Relaxed point defects in BaInP (Pnma)

Each is one defect in a periodic cell, named by the atoms that it adds and removes. Nearby atoms may have rearranged, and its site needn't be the most stable one. Unless it was free, the lattice is the bulk crystal's, which may come from another functional.

One In vacancy (Ba24In23P24), relaxed in r2SCAN:
71
Lattice="-7.6795 0 11.6599 0 0 -23.3198 15.3591 -12.1967 -11.6599" pbc="T T T"
P 12.771 -11.18 -30.489
P 10.278 -9.184 -27.767
Ba 7.72 -7.172 -26.977
Ba 11.593 -11.18 -25.314
P 6.459 -5.17 -24.763
In 8.94 -8.986 -23.877
In 1.26 -1.178 -23.877
In 6.281 -7.041 -22.829
P 9.163 -11.18 -22.231
P 1.24 -3.083 -21.948
Ba 3.732 -5.123 -20.853
Ba 7.585 -9.178 -19.872
Ba -0.095 -0.986 -19.872
P 12.707 -11.18 -19.158
P 5.244 -7.136 -18.677
In 10.085 -11.18 -18.016
In 2.552 -7.271 -17.991
In 2.535 -2.876 -18.022
In 5.076 -5.044 -16.964
In 5.237 -9.272 -16.927
In -2.443 -0.892 -16.927
P 2.35 -5.059 -16.365
P 10.292 -9.196 -16.135
Ba 7.731 -7.172 -15.144
Ba 0.052 -2.992 -15.144
Ba 7.786 -11.18 -14.957
Ba 3.944 -7.1 -14.036
Ba -3.736 -3.064 -14.036
Ba 11.484 -11.18 -13.784
P 6.042 -9.072 -12.514
P -1.638 -1.092 -12.514
In 1.402 -5.146 -12.165
In 8.725 -9.168 -12.097
In 1.045 -0.996 -12.097
In 6.333 -6.821 -11.133
In -1.347 -3.343 -11.133
P 9.252 -11.18 -10.42
P 1.339 -3.085 -10.38
P 1.24 -7.081 -10.288
Ba 3.825 -9.046 -9.648
Ba -3.854 -1.118 -9.648
Ba 11.462 -9.134 -9.408
Ba 3.732 -5.041 -9.193
Ba 7.599 -9.178 -8.305
Ba -0.08 -0.986 -8.305
Ba -0.035 -5.053 -7.993
P 5.22 -7.148 -7.098
P -2.46 -3.016 -7.098
In 2.535 -7.288 -6.362
In 10.117 -11.18 -6.303
In 2.552 -2.893 -6.331
In 5.238 -9.344 -5.445
In -2.442 -0.82 -5.445
In 5.076 -5.12 -5.304
P 2.35 -5.105 -4.705
P -5.067 -0.968 -4.475
Ba 0.041 -2.992 -3.657
Ba 7.799 -11.18 -3.429
Ba 3.871 -7.098 -2.284
Ba -3.809 -3.066 -2.284
P -1.22 -4.994 -1.443
P 6.277 -9.147 -1.301
P -1.402 -1.017 -1.301
In 1.402 -5.018 -0.505
In 6.424 -11.18 0.477
In -1.399 -3.123 0.491
P 1.339 -7.079 1.28
Ba -3.897 -1.03 2.252
Ba -0.035 -5.111 3.667
P -2.435 -3.028 4.642
P -5.081 -0.98 7.213
